Relaxed point defects in K2CuAs (Cmcm)

Each is one defect in a periodic cell, named by the atoms that it adds and removes. Nearby atoms may have rearranged, and its site needn't be the most stable one. Unless it was free, the lattice is the bulk crystal's, which may come from another functional.

One As vacancy (As11Cu12K24, charge -3), relaxed in r2SCAN+rVV10:
47
Lattice="9.9384 0 0 0 0 11.5474 4.9692 -11.3043 0" pbc="T T T"
Cu 9.885 -7.576 0.084
Cu 0.137 -0.196 0.273
K 11.748 -10.237 1.429
K 3.255 -6.341 1.449
K 6.661 -6.247 1.443
As 9.929 -5.65 1.442
K 1.771 -2.742 1.444
As 5.084 -2.01 1.441
K 8.272 -10.243 1.457
K 8.365 -2.613 1.452
Cu 0.225 -0.181 2.606
Cu 9.96 -7.591 2.767
Cu 4.973 -3.738 2.979
K 6.701 -8.675 4.286
K 13.316 -8.722 4.263
K 11.571 -4.918 4.342
K 8.259 -4.842 4.34
K 3.233 -1.072 4.272
K 6.657 -1.061 4.321
As 10.015 -9.31 4.362
As 4.935 -5.596 4.371
As 9.894 -1.76 4.402
Cu 4.963 -3.744 5.793
Cu 14.889 -11.294 5.877
Cu 9.929 -7.581 5.91
K 8.185 -10.259 7.232
K 11.612 -10.242 7.206
As 4.946 -9.386 7.223
K 3.251 -6.459 7.181
As 9.931 -5.652 7.235
K 1.676 -2.686 7.208
K 8.214 -2.707 7.229
As 4.945 -1.901 7.221
K 6.671 -6.5 7.255
Cu 14.866 -11.288 8.575
Cu 9.878 -7.572 8.569
Cu 4.952 -3.738 8.649
As 4.921 -5.599 10.05
As 9.912 -1.783 10.018
As 9.804 -9.334 10.072
K 13.101 -8.614 10.056
K 11.574 -4.862 10.087
K 8.242 -4.838 10.105
K 6.664 -1.034 10.118
K 3.229 -1.072 10.164
K 6.507 -8.738 10.258
Cu 4.978 -3.741 11.447

One As vacancy (As11Cu12K24, charge -2, atomic moments summing to 0.5 μB), relaxed in r2SCAN+rVV10:
47
Lattice="9.9384 0 0 0 0 11.5474 4.9692 -11.3043 0" pbc="T T T"
Cu 9.891 -7.566 0.073
Cu 0.166 -0.23 0.259
K 11.766 -10.228 1.425
K 3.281 -6.327 1.446
K 6.67 -6.236 1.443
As 9.951 -5.67 1.445
K 8.369 -2.629 1.442
As 5.078 -1.992 1.434
K 8.263 -10.26 1.459
K 1.79 -2.757 1.451
Cu 0.216 -0.219 2.596
Cu 9.939 -7.571 2.804
Cu 4.987 -3.721 2.967
As 9.956 -9.331 4.346
K 6.637 -8.7 4.262
K 13.26 -8.697 4.296
K 8.262 -4.852 4.346
K 11.587 -4.886 4.347
K 3.247 -1.071 4.282
K 6.668 -1.075 4.315
As 4.95 -5.576 4.359
As 9.919 -1.759 4.407
Cu 4.958 -3.732 5.784
Cu 14.877 -11.295 5.884
Cu 9.92 -7.575 5.864
K 8.184 -10.229 7.232
K 11.609 -10.239 7.207
As 4.941 -9.382 7.221
K 6.653 -6.479 7.248
K 3.269 -6.429 7.192
As 9.93 -5.696 7.232
K 1.666 -2.683 7.213
K 8.217 -2.712 7.229
As 4.94 -1.9 7.215
Cu 14.858 -11.288 8.568
Cu 9.89 -7.572 8.607
Cu 4.938 -3.724 8.655
As 9.911 -1.787 10.007
As 9.831 -9.345 10.1
K 13.116 -8.612 10.055
As 4.933 -5.584 10.061
K 8.247 -4.854 10.101
K 11.58 -4.855 10.087
K 6.654 -1.059 10.114
K 3.226 -1.073 10.165
K 6.507 -8.755 10.263
Cu 4.979 -3.731 11.456

One interstitial As atom (As13Cu12K24, charge +1), loosely relaxed in r2SCAN+rVV10:
49
Lattice="9.9384 0 0 0 0 11.5474 4.9692 -11.3043 0" pbc="T T T"
Cu 5.093 -11.302 0.048
As 10.944 -8.14 0.794
As 9.906 -5.815 1.331
K 8.482 -10.242 1.449
K 6.65 -6.47 1.424
K 8.343 -2.822 1.412
K 1.766 -2.659 1.419
As 5.052 -2.024 1.431
As 5.221 -9.493 1.483
K 3.487 -6.323 1.465
K 12.114 -10.744 1.875
Cu 5.003 -3.791 2.923
Cu 0.182 -0.021 2.893
Cu 9.948 -7.61 2.963
K 13.316 -8.607 4.278
K 11.602 -4.893 4.298
As 9.936 -1.873 4.271
K 3.286 -1.106 4.315
K 6.736 -8.611 4.367
As 4.962 -5.567 4.4
K 8.203 -4.872 4.37
As 10.023 -9.369 4.477
K 6.613 -1.256 4.464
Cu 0.018 -0.01 5.676
Cu 9.931 -7.53 5.848
Cu 4.959 -3.782 5.876
K 8.244 -10.283 7.217
K 11.706 -10.228 7.205
As 4.999 -9.539 7.174
K 3.252 -6.502 7.233
K 6.633 -6.484 7.245
As 9.899 -5.603 7.179
K 1.704 -2.663 7.208
K 8.324 -2.563 7.183
As 4.993 -1.925 7.289
Cu 9.857 -7.476 8.479
Cu 4.947 -3.786 8.66
Cu 0.016 -0.002 8.666
K 8.046 -4.546 9.873
As 9.898 -9.274 9.978
K 6.575 -8.672 10.068
As 4.945 -5.627 10.07
K 11.633 -4.845 10.076
As 9.949 -1.795 10.138
K 6.654 -0.985 10.14
K 13.304 -8.682 10.158
K 3.277 -1.102 10.15
Cu 9.493 -7.15 10.902
Cu 4.999 -3.792 11.486

One interstitial As atom (As13Cu12K24, charge +3), relaxed in r2SCAN+rVV10:
49
Lattice="9.9384 0 0 0 0 11.5474 4.9692 -11.3043 0" pbc="T T T"
Cu 9.936 -7.532 0.003
Cu 9.909 -0.142 0.1
K 8.204 -10.122 1.421
K 11.566 -10.136 1.43
As 9.943 -5.713 1.441
K 1.654 -2.652 1.416
K 8.258 -2.674 1.421
As 4.896 -9.61 1.471
As 4.947 -2.008 1.502
K 6.785 -5.995 1.741
K 3.128 -5.972 1.78
Cu 9.945 -7.499 2.881
Cu 9.923 -0.088 2.928
Cu 4.959 -3.676 3.111
As 9.937 -9.303 4.293
K 13.22 -8.551 4.281
K 6.65 -8.549 4.281
As 9.943 -1.919 4.301
K 3.263 -1.08 4.332
K 6.671 -1.086 4.31
As 4.968 -5.522 4.509
K 8.278 -4.839 4.47
K 11.59 -4.829 4.466
Cu 9.931 -0.042 5.625
Cu 9.943 -7.531 5.774
Cu 4.977 -3.723 5.923
As 4.975 -9.55 7.037
K 8.28 -10.234 7.085
K 11.59 -10.242 7.058
K 1.708 -2.704 7.226
K 8.242 -2.692 7.223
K 3.29 -6.531 7.269
K 6.66 -6.525 7.267
As 9.941 -5.772 7.262
As 4.966 -1.85 7.251
Cu 9.95 -0.099 8.429
Cu 5.038 -3.666 8.638
Cu 9.924 -7.585 8.669
K 13.056 -9.156 9.769
K 6.783 -9.085 9.786
As 9.961 -1.763 10.041
As 9.911 -9.359 10.118
As 5.03 -5.462 10.072
K 11.667 -4.971 10.137
K 8.303 -4.917 10.115
K 3.314 -1.103 10.12
K 6.653 -1.1 10.134
Cu 4.998 -3.62 11.436
As 4.905 -7.535 11.518

One interstitial As atom (As13Cu12K24, charge -1), relaxed in r2SCAN+rVV10:
49
Lattice="9.9384 0 0 0 0 11.5474 4.9692 -11.3043 0" pbc="T T T"
Cu 9.802 -7.526 0.075
As 14.251 -10.962 0.833
K 1.556 -2.557 1.359
K 7.837 -10.283 1.512
K 11.308 -10.05 1.522
K 6.658 -6.291 1.507
K 3.284 -6.148 1.517
As 9.921 -5.7 1.5
K 8.265 -2.643 1.456
As 4.939 -1.966 1.487
As 4.809 -8.903 2.07
Cu 9.811 -7.52 2.96
Cu 4.992 -3.7 3.018
Cu 4.897 -11.075 3.177
As 9.757 -9.417 4.331
K 11.583 -4.851 4.283
K 8.253 -4.842 4.347
K 6.767 -0.949 4.29
As 10.023 -1.798 4.357
K 3.349 -1.103 4.38
As 4.961 -5.509 4.468
K 6.614 -8.471 4.623
K 12.979 -8.414 4.624
Cu 9.839 -7.603 5.743
Cu 4.947 -11.254 5.764
Cu 5.086 -3.699 5.873
K 1.924 -2.919 6.974
K 8.258 -2.823 7.006
As 10.006 -5.813 7.156
K 8.089 -10.32 7.313
K 11.501 -10.187 7.28
As 4.829 -9.474 7.31
K 3.37 -6.431 7.322
As 5.106 -1.874 7.283
K 6.703 -6.515 7.361
Cu 9.983 -0.262 8.293
Cu 9.858 -7.598 8.628
Cu 5.077 -3.755 8.665
As 10.132 -2.35 9.47
As 5.002 -5.57 10.128
K 11.639 -5.071 10.102
K 8.286 -4.96 10.069
K 3.44 -1.208 10.081
As 9.737 -9.322 10.163
K 6.938 -1.033 10.157
K 6.384 -8.765 10.333
K 13.109 -8.653 10.293
Cu 0.398 -0.503 10.674
Cu 5.021 -3.727 11.542

One interstitial As atom (As13Cu12K24, charge -3), loosely relaxed in r2SCAN+rVV10:
49
Lattice="9.9384 0 0 0 0 11.5474 4.9692 -11.3043 0" pbc="T T T"
Cu 9.99 -7.601 0.002
Cu 9.956 -0.218 0.316
Cu 4.998 -3.525 0.632
K 6.616 -6.487 1.305
As 9.979 -5.732 1.4
K 11.633 -10.159 1.505
K 8.272 -10.101 1.505
K 3.358 -6.504 1.459
K 1.764 -2.785 1.489
K 8.138 -2.769 1.485
As 4.985 -9.628 1.665
As 4.911 -1.576 1.816
Cu 9.976 -7.507 2.854
Cu 9.919 -0.204 3.002
Cu 4.949 -3.629 3.073
K 8.209 -4.967 4.341
As 9.883 -2.104 4.346
As 9.949 -9.242 4.359
K 13.248 -8.592 4.366
K 6.641 -8.533 4.375
As 4.962 -5.579 4.37
K 11.657 -4.913 4.383
K 3.089 -0.868 4.359
K 6.739 -0.916 4.366
Cu 4.891 -3.62 5.662
Cu 9.907 -0.202 5.683
Cu 9.955 -7.505 5.867
As 4.912 -1.554 6.925
As 4.982 -9.655 7.07
K 8.27 -10.094 7.198
K 11.627 -10.143 7.202
K 1.729 -2.769 7.223
K 8.068 -2.797 7.234
K 3.301 -6.554 7.273
As 9.913 -5.731 7.324
K 6.544 -6.442 7.411
Cu 4.823 -3.528 8.074
Cu 9.925 -0.259 8.387
Cu 9.947 -7.6 8.718
As 9.949 -9.455 10.129
K 6.639 -9.277 10.123
K 13.258 -9.33 10.136
As 4.867 -6.795 10.146
K 11.889 -5.086 10.119
K 8.383 -4.988 10.15
As 5.184 -4.382 10.116
As 9.917 -1.795 10.145
K 3.341 -1.297 10.136
K 6.53 -1.318 10.099

One interstitial As atom (As13Cu12K24, charge +2, atomic moments summing to 0.6 μB), loosely relaxed in r2SCAN+rVV10:
49
Lattice="9.9384 0 0 0 0 11.5474 4.9692 -11.3043 0" pbc="T T T"
Cu 0.125 0.001 0.046
As 10.943 -8.131 0.829
As 9.921 -5.819 1.339
K 6.642 -6.466 1.424
K 8.339 -2.823 1.409
K 1.769 -2.658 1.418
As 5.06 -2.039 1.429
K 8.444 -10.262 1.459
As 5.212 -9.503 1.481
K 3.507 -6.313 1.48
K 12.107 -10.773 1.838
Cu 4.997 -3.794 2.921
Cu 0.176 -0.021 2.891
Cu 9.914 -7.614 2.98
K 13.314 -8.604 4.282
K 11.625 -4.873 4.314
As 9.923 -1.859 4.268
K 3.284 -1.115 4.324
As 10.014 -9.375 4.445
K 6.713 -8.612 4.368
As 4.976 -5.555 4.397
K 8.21 -4.852 4.377
K 6.612 -1.258 4.465
Cu 0.024 -0.012 5.679
Cu 9.942 -7.508 5.795
Cu 4.958 -3.781 5.872
K 8.252 -10.274 7.213
K 11.708 -10.227 7.21
As 5.009 -9.555 7.175
K 3.258 -6.503 7.238
K 6.63 -6.483 7.242
As 9.906 -5.626 7.172
K 1.699 -2.656 7.211
K 8.319 -2.563 7.184
As 4.993 -1.941 7.29
Cu 9.852 -7.483 8.475
Cu 4.946 -3.79 8.662
Cu 0.024 -0.004 8.669
K 8.04 -4.532 9.862
As 9.934 -9.263 10.009
K 6.577 -8.682 10.066
As 4.943 -5.621 10.078
K 11.639 -4.82 10.057
As 9.934 -1.788 10.144
K 3.275 -1.103 10.147
K 6.654 -0.995 10.135
K 13.328 -8.69 10.165
Cu 9.493 -7.146 10.909
Cu 4.993 -3.79 11.481

One interstitial As atom (As13Cu12K24, charge -2, atomic moments summing to 0.4 μB), loosely relaxed in r2SCAN+rVV10:
49
Lattice="9.9384 0 0 0 0 11.5474 4.9692 -11.3043 0" pbc="T T T"
Cu 9.934 -0.205 0.277
Cu 4.94 -3.479 0.59
K 6.608 -6.468 1.305
As 9.978 -5.746 1.403
K 11.616 -10.152 1.504
K 8.274 -10.108 1.503
K 3.351 -6.518 1.454
K 1.735 -2.764 1.492
K 8.13 -2.782 1.481
As 4.981 -9.648 1.656
As 4.916 -1.591 1.834
Cu 9.963 -7.505 2.877
Cu 9.912 -0.2 3.015
Cu 4.943 -3.638 3.069
As 9.937 -9.256 4.363
K 13.235 -8.601 4.362
K 6.64 -8.548 4.367
As 4.976 -5.589 4.359
K 8.231 -4.981 4.355
K 11.665 -4.924 4.371
As 9.883 -2.103 4.351
K 3.08 -0.875 4.357
K 6.754 -0.92 4.365
Cu 4.917 -3.634 5.647
Cu 9.904 -0.198 5.682
Cu 9.959 -7.508 5.859
As 4.904 -1.583 6.89
As 4.965 -9.665 7.069
K 11.603 -10.151 7.205
K 8.255 -10.105 7.205
K 1.712 -2.751 7.226
K 8.094 -2.785 7.242
K 3.322 -6.545 7.27
As 9.951 -5.739 7.32
K 6.568 -6.447 7.405
Cu 4.866 -3.5 8.097
Cu 9.924 -0.211 8.462
Cu 9.957 -7.601 8.723
As 9.939 -9.458 10.13
K 6.647 -9.254 10.134
K 13.231 -9.295 10.136
As 4.872 -6.797 10.136
K 11.901 -5.078 10.127
K 8.411 -5.008 10.14
As 5.22 -4.399 10.117
As 9.916 -1.816 10.143
K 3.332 -1.281 10.132
K 6.536 -1.307 10.123
Cu 9.981 -7.603 11.543

One interstitial K atom (As12Cu12K25, charge +1), relaxed in r2SCAN+rVV10:
49
Lattice="9.9384 0 0 0 0 11.5474 4.9692 -11.3043 0" pbc="T T T"
K 12.281 -7.95 1.218
K 8.431 -10.205 1.423
As 5.118 -9.619 1.421
K 6.491 -6.494 1.427
As 9.801 -5.718 1.428
K 8.154 -2.842 1.42
K 1.442 -2.376 1.412
As 4.867 -2.117 1.424
K 11.847 -10.901 1.505
K 3.256 -5.143 1.477
Cu 9.817 -7.491 2.951
Cu 9.935 -0.014 2.987
Cu 5.122 -3.656 3.158
As 10.092 -9.4 4.231
K 6.765 -8.652 4.288
As 9.856 -1.89 4.339
K 3.237 -1.1 4.309
K 13.382 -8.656 4.381
As 4.926 -5.621 4.377
K 8.192 -4.895 4.353
K 11.513 -4.89 4.399
K 6.638 -1.109 4.48
Cu 9.981 -7.591 5.689
Cu 4.916 -3.788 5.81
Cu 9.957 -0.06 5.756
K 8.354 -10.2 7.199
K 11.68 -10.2 7.189
As 5.085 -9.534 7.165
K 3.241 -6.482 7.188
K 6.607 -6.505 7.203
As 9.879 -5.834 7.197
K 8.218 -2.774 7.198
K 1.653 -2.7 7.189
As 4.931 -1.956 7.225
Cu 4.906 -3.796 8.637
Cu 9.956 -0.059 8.585
Cu 9.975 -7.58 8.717
K 13.421 -8.71 9.903
K 8.166 -4.869 10.043
K 11.507 -4.878 10
As 9.857 -1.868 10.032
K 6.632 -1.079 9.979
K 6.769 -8.665 10.097
As 4.888 -5.657 10.05
K 3.241 -1.094 10.091
As 10.097 -9.383 10.18
Cu 5.094 -3.692 11.265
Cu 9.712 -7.453 11.416
Cu 9.909 -0.004 11.396

One interstitial Cu atom (As12Cu13K24, charge +1), relaxed in r2SCAN+rVV10:
49
Lattice="9.9384 0 0 0 0 11.5474 4.9692 -11.3043 0" pbc="T T T"
Cu 14.515 -11.207 0.083
K 11.135 -10.571 1.44
K 7.729 -10.367 1.441
As 4.3 -9.276 1.44
Cu 12.118 -7.922 1.444
K 7.148 -6.591 1.445
As 10.581 -5.976 1.45
K 4.058 -5.841 1.444
K 1.526 -2.717 1.443
K 8.095 -2.724 1.443
As 4.759 -2.138 1.444
Cu 14.511 -11.205 2.804
Cu 10.063 -7.689 2.944
Cu 5.185 -3.665 3.142
As 9.922 -1.733 4.202
K 6.325 -8.704 4.349
K 11.956 -4.855 4.35
K 3.272 -1.182 4.341
As 9.588 -9.422 4.352
K 8.592 -4.899 4.357
K 6.628 -1.008 4.397
K 12.945 -8.522 4.476
As 5.365 -5.563 4.451
Cu 9.787 -0.002 5.723
Cu 9.913 -7.595 5.773
Cu 5.138 -3.712 5.83
K 8.023 -10.296 7.219
K 11.398 -10.18 7.218
As 4.739 -9.548 7.216
K 6.966 -6.594 7.214
K 3.605 -6.38 7.217
As 10.238 -5.794 7.216
K 8.177 -2.716 7.211
K 1.564 -2.605 7.221
As 4.872 -1.886 7.215
Cu 5.137 -3.711 8.602
Cu 9.914 -7.595 8.661
Cu 9.787 -0.003 8.711
K 12.944 -8.52 9.961
As 5.367 -5.561 9.986
K 6.634 -1.008 10.036
As 9.589 -9.416 10.085
K 6.331 -8.704 10.084
K 8.587 -4.902 10.074
K 11.951 -4.856 10.084
K 3.274 -1.178 10.093
As 9.923 -1.733 10.233
Cu 5.185 -3.661 11.289
Cu 10.061 -7.687 11.497

As in place of one K atom (As13Cu12K23, charge +2), loosely relaxed in r2SCAN+rVV10:
48
Lattice="9.9384 0 0 0 0 11.5474 4.9692 -11.3043 0" pbc="T T T"
Cu 5.136 -4.026 0.209
K 3.284 -6.638 1.331
K 8.141 -10.164 1.427
K 11.477 -10.197 1.418
As 4.776 -9.645 1.433
K 1.755 -2.611 1.408
As 5.049 -1.968 1.423
K 8.335 -2.597 1.472
As 9.055 -5.894 1.562
As 6.436 -5.831 1.817
Cu 5.235 -3.817 2.763
Cu 0.118 -0.012 2.971
Cu 9.728 -7.519 3.062
K 6.742 -8.587 4.163
As 5.116 -5.688 4.165
K 13.33 -8.706 4.343
K 11.677 -4.914 4.291
As 10.122 -1.85 4.344
K 3.423 -1.072 4.313
K 6.843 -1 4.28
As 10.045 -9.371 4.359
K 8.289 -4.73 4.51
Cu 5.188 -3.786 5.544
Cu 9.964 -7.512 5.753
Cu 0.122 -0.014 5.78
As 5.106 -2.04 7.048
K 11.599 -10.214 7.228
As 4.972 -9.499 7.207
K 3.299 -6.474 7.176
K 6.693 -6.544 7.217
As 9.955 -5.727 7.225
K 1.797 -2.728 7.241
K 8.414 -2.634 7.215
K 8.225 -10.19 7.258
Cu 5.005 -3.799 8.51
Cu 9.894 -7.513 8.688
Cu 0.084 -0.004 8.66
K 13.231 -8.699 10.014
As 4.69 -5.488 10.013
As 9.923 -9.323 10.127
K 8.009 -4.813 10.087
As 9.995 -1.861 10.08
K 3.382 -1.19 10.052
K 6.7 -1.103 10.066
K 11.366 -4.951 10.152
K 6.576 -8.355 10.393
Cu 0.081 -0.011 11.44
Cu 9.556 -7.545 11.541

As in place of one K atom (As13Cu12K23, charge -2), loosely relaxed in r2SCAN+rVV10:
48
Lattice="9.9384 0 0 0 0 11.5474 4.9692 -11.3043 0" pbc="T T T"
K 8.143 -10.082 1.439
K 11.444 -10.002 1.444
As 4.8 -9.688 1.439
As 8.21 -6.576 1.433
K 4.855 -6.358 1.437
K 8.143 -2.989 1.441
K 1.654 -2.781 1.442
As 4.911 -1.951 1.438
As 10.994 -6.226 1.45
Cu 9.815 -0.116 2.937
Cu 9.781 -7.587 2.975
Cu 4.884 -3.631 3.079
K 6.595 -8.46 4.098
K 13.035 -8.428 4.12
K 8.164 -4.976 4.255
K 3.166 -1.031 4.317
K 6.615 -1.021 4.278
As 9.838 -9.427 4.445
K 11.592 -4.89 4.352
As 9.849 -1.936 4.368
As 4.889 -5.466 4.539
Cu 9.839 -0.019 5.739
Cu 9.858 -7.549 5.791
Cu 4.866 -3.623 5.878
K 8.122 -10.179 7.225
K 11.58 -10.197 7.214
As 4.877 -9.515 7.208
K 3.195 -6.529 7.216
K 6.605 -6.527 7.208
As 9.863 -5.716 7.217
K 8.102 -2.755 7.208
K 1.619 -2.707 7.217
As 4.876 -1.739 7.21
Cu 4.87 -3.625 8.547
Cu 9.865 -7.552 8.644
Cu 9.843 -0.02 8.675
As 4.899 -5.465 9.893
As 9.852 -9.431 9.989
K 11.594 -4.896 10.087
As 9.856 -1.932 10.058
K 3.177 -1.031 10.116
K 6.617 -1.023 10.149
K 8.165 -4.973 10.174
K 6.612 -8.454 10.334
K 13.051 -8.439 10.3
Cu 4.894 -3.631 11.349
Cu 9.799 -7.592 11.464
Cu 9.818 -0.113 11.486

As in place of one K atom (As13Cu12K23, charge -4), loosely relaxed in r2SCAN+rVV10:
48
Lattice="9.9384 0 0 0 0 11.5474 4.9692 -11.3043 0" pbc="T T T"
Cu 9.75 -7.488 0.114
K 8.075 -10.068 1.446
K 11.36 -10.01 1.433
As 4.711 -9.831 1.441
As 11.492 -6.347 1.421
K 4.772 -6.245 1.444
K 8.106 -3.07 1.441
K 1.7 -2.917 1.439
As 7.817 -6.77 1.451
As 4.899 -1.957 1.451
Cu 9.766 -7.492 2.759
Cu 9.766 -0.266 2.893
Cu 4.911 -3.596 3.155
K 12.95 -8.248 3.877
K 6.564 -8.431 4.02
K 8.2 -5.081 4.171
K 11.614 -4.932 4.307
K 3.15 -0.988 4.309
K 6.651 -0.955 4.28
As 9.822 -9.357 4.388
As 9.856 -2.014 4.406
As 4.932 -5.407 4.641
Cu 9.883 -7.537 5.78
Cu 9.86 -0.093 5.782
Cu 4.883 -3.533 5.908
K 8.165 -10.093 7.21
K 11.602 -10.1 7.217
As 4.906 -9.553 7.213
K 3.245 -6.583 7.221
K 6.682 -6.564 7.225
As 9.928 -5.718 7.22
K 1.665 -2.757 7.203
K 8.071 -2.833 7.218
As 4.887 -1.62 7.2
Cu 4.875 -3.533 8.497
Cu 9.856 -0.09 8.649
Cu 9.882 -7.54 8.66
As 4.947 -5.382 9.799
As 9.811 -9.366 10.044
As 9.858 -2.01 10.023
K 11.638 -4.906 10.099
K 3.149 -0.995 10.105
K 6.647 -0.967 10.143
K 8.223 -5.079 10.276
K 6.549 -8.438 10.429
K 12.937 -8.246 10.541
Cu 4.907 -3.58 11.289
Cu 9.769 -0.268 11.539

As in place of one K atom (As13Cu12K23, charge +1, atomic moments summing to 0.6 μB), loosely relaxed in r2SCAN+rVV10:
48
Lattice="9.9384 0 0 0 0 11.5474 4.9692 -11.3043 0" pbc="T T T"
Cu 9.65 -7.583 0.099
Cu 5.173 -3.985 0.222
K 8.108 -10.277 1.407
K 11.484 -10.2 1.424
As 4.776 -9.695 1.435
K 3.433 -6.648 1.363
K 1.682 -2.676 1.423
As 4.978 -1.928 1.427
As 9.264 -5.776 1.532
K 8.281 -2.576 1.472
As 6.543 -5.663 1.754
Cu 5.205 -3.788 2.783
Cu 9.779 -7.577 2.897
Cu 0.055 -0.079 2.966
K 6.725 -8.518 3.995
As 5.087 -5.637 4.212
As 9.995 -9.345 4.335
K 13.315 -8.722 4.345
K 11.651 -4.945 4.267
K 3.374 -1.062 4.324
K 6.815 -0.995 4.286
As 10.085 -1.887 4.379
K 8.295 -4.749 4.514
Cu 5.136 -3.758 5.595
Cu 9.957 -7.521 5.763
Cu 0.102 -0.009 5.774
As 5.084 -1.984 7.081
K 11.564 -10.193 7.229
As 4.941 -9.5 7.212
K 6.697 -6.571 7.198
K 3.315 -6.458 7.195
As 9.966 -5.729 7.226
K 1.783 -2.75 7.231
K 8.38 -2.642 7.214
K 8.185 -10.176 7.251
Cu 4.996 -3.78 8.509
Cu 9.903 -7.533 8.667
Cu 0.066 -0.016 8.66
K 13.254 -8.717 10.044
As 4.763 -5.485 10.014
K 3.359 -1.204 10.046
As 9.916 -9.311 10.143
K 8.064 -4.827 10.062
As 10 -1.902 10.055
K 6.705 -1.087 10.075
K 11.413 -4.983 10.18
K 6.613 -8.328 10.49
Cu 9.959 -0.08 11.453

As in place of one K atom (As13Cu12K23, charge -1, atomic moments summing to 0.6 μB), loosely relaxed in r2SCAN+rVV10:
48
Lattice="9.9384 0 0 0 0 11.5474 4.9692 -11.3043 0" pbc="T T T"
K 8.127 -10.117 1.447
K 11.47 -10.096 1.446
As 4.811 -9.675 1.44
As 8.326 -6.541 1.435
K 4.838 -6.376 1.444
As 10.908 -6.203 1.443
K 8.151 -2.927 1.44
K 1.647 -2.743 1.439
As 4.904 -1.957 1.441
Cu 9.819 -0.105 2.937
Cu 9.807 -7.604 3.003
Cu 4.881 -3.628 3.076
K 6.575 -8.492 4.127
K 13.063 -8.473 4.155
K 8.141 -4.927 4.283
K 11.592 -4.88 4.346
K 3.168 -1.056 4.325
K 6.613 -1.041 4.294
As 9.834 -9.405 4.423
As 9.853 -1.929 4.361
As 4.89 -5.469 4.516
Cu 9.84 -0.017 5.738
Cu 9.853 -7.537 5.791
Cu 4.875 -3.635 5.882
K 8.099 -10.194 7.217
K 11.574 -10.201 7.213
As 4.863 -9.513 7.21
K 3.205 -6.512 7.216
K 6.586 -6.517 7.208
As 9.865 -5.714 7.215
K 1.613 -2.698 7.214
K 8.123 -2.724 7.212
As 4.879 -1.752 7.211
Cu 4.88 -3.633 8.547
Cu 9.855 -7.537 8.637
Cu 9.842 -0.019 8.68
As 4.897 -5.469 9.913
As 9.844 -9.398 10.015
K 8.149 -4.92 10.149
K 11.599 -4.88 10.082
As 9.856 -1.926 10.068
K 3.175 -1.057 10.105
K 6.612 -1.045 10.136
K 6.582 -8.483 10.303
K 13.08 -8.489 10.264
Cu 9.823 -7.605 11.428
Cu 4.883 -3.633 11.359
Cu 9.821 -0.102 11.489

As in place of one K atom (As13Cu12K23, charge -3, atomic moments summing to 0.6 μB), relaxed in r2SCAN+rVV10:
48
Lattice="9.9384 0 0 0 0 11.5474 4.9692 -11.3043 0" pbc="T T T"
Cu 9.8 -7.509 0.046
K 8.114 -10.036 1.446
K 11.404 -10.022 1.441
As 4.785 -9.779 1.439
As 8.057 -6.589 1.443
As 11.462 -6.458 1.431
K 4.818 -6.322 1.443
K 8.118 -2.985 1.447
K 1.704 -2.916 1.445
As 4.913 -1.964 1.45
Cu 9.807 -7.507 2.828
Cu 9.821 -0.185 2.955
Cu 4.903 -3.619 3.116
K 6.593 -8.41 4.025
K 12.99 -8.349 3.986
K 8.132 -4.989 4.271
K 11.571 -4.957 4.303
K 3.165 -1.008 4.307
K 6.636 -0.98 4.288
As 9.809 -9.37 4.394
As 9.863 -1.993 4.393
As 4.88 -5.44 4.586
Cu 9.839 -7.53 5.774
Cu 9.848 -0.071 5.755
Cu 4.894 -3.573 5.887
K 8.121 -10.133 7.217
K 11.542 -10.119 7.22
As 4.868 -9.552 7.208
K 3.185 -6.565 7.219
K 6.601 -6.558 7.221
As 9.866 -5.716 7.222
K 1.664 -2.757 7.207
K 8.099 -2.766 7.212
As 4.896 -1.664 7.199
Cu 4.891 -3.58 8.5
Cu 9.834 -7.537 8.665
Cu 9.85 -0.066 8.667
As 4.877 -5.417 9.847
As 9.809 -9.382 10.04
As 9.862 -1.989 10.029
K 11.575 -4.943 10.12
K 3.17 -1.014 10.12
K 6.632 -0.992 10.141
K 8.133 -4.984 10.167
K 6.594 -8.415 10.407
K 12.987 -8.346 10.448
Cu 4.894 -3.615 11.332
Cu 9.816 -0.183 11.467

K in place of one As atom (As11Cu12K25, charge +2), relaxed in r2SCAN+rVV10:
48
Lattice="9.9384 0 0 0 0 11.5474 4.9692 -11.3043 0" pbc="T T T"
Cu 9.93 -7.605 0.041
Cu 9.924 -0.097 0.235
K 8.297 -10.38 1.447
K 11.585 -10.351 1.448
K 5.052 -8.409 1.446
K 3.105 -5.908 1.443
K 6.82 -5.822 1.444
As 9.932 -5.743 1.443
K 1.671 -2.691 1.443
K 8.276 -2.677 1.443
As 4.973 -2.072 1.443
Cu 9.922 -0.1 2.655
Cu 9.929 -7.605 2.844
Cu 4.95 -3.794 2.989
As 4.962 -5.777 4.227
As 9.929 -9.429 4.299
As 9.941 -1.76 4.281
K 3.302 -1.174 4.345
K 6.637 -1.171 4.343
K 8.284 -4.889 4.398
K 11.593 -4.897 4.39
K 6.781 -8.619 4.581
K 13.095 -8.634 4.561
Cu 4.963 -3.899 5.634
Cu 4.968 -11.277 5.726
Cu 9.93 -7.63 5.779
K 8.276 -10.361 7.214
K 11.59 -10.354 7.218
As 4.97 -9.512 7.212
K 3.307 -6.397 7.219
K 6.612 -6.385 7.221
As 9.934 -5.813 7.221
K 1.651 -2.68 7.216
K 8.305 -2.664 7.215
As 4.978 -2.212 7.221
Cu 4.973 -11.284 8.69
Cu 9.929 -7.635 8.658
Cu 4.963 -3.899 8.811
K 6.781 -8.63 9.852
K 13.1 -8.648 9.871
K 8.281 -4.889 10.038
K 11.592 -4.898 10.046
As 9.932 -9.433 10.14
K 3.302 -1.171 10.09
K 6.635 -1.165 10.098
As 4.96 -5.782 10.211
As 9.942 -1.754 10.151
Cu 4.95 -3.796 11.446
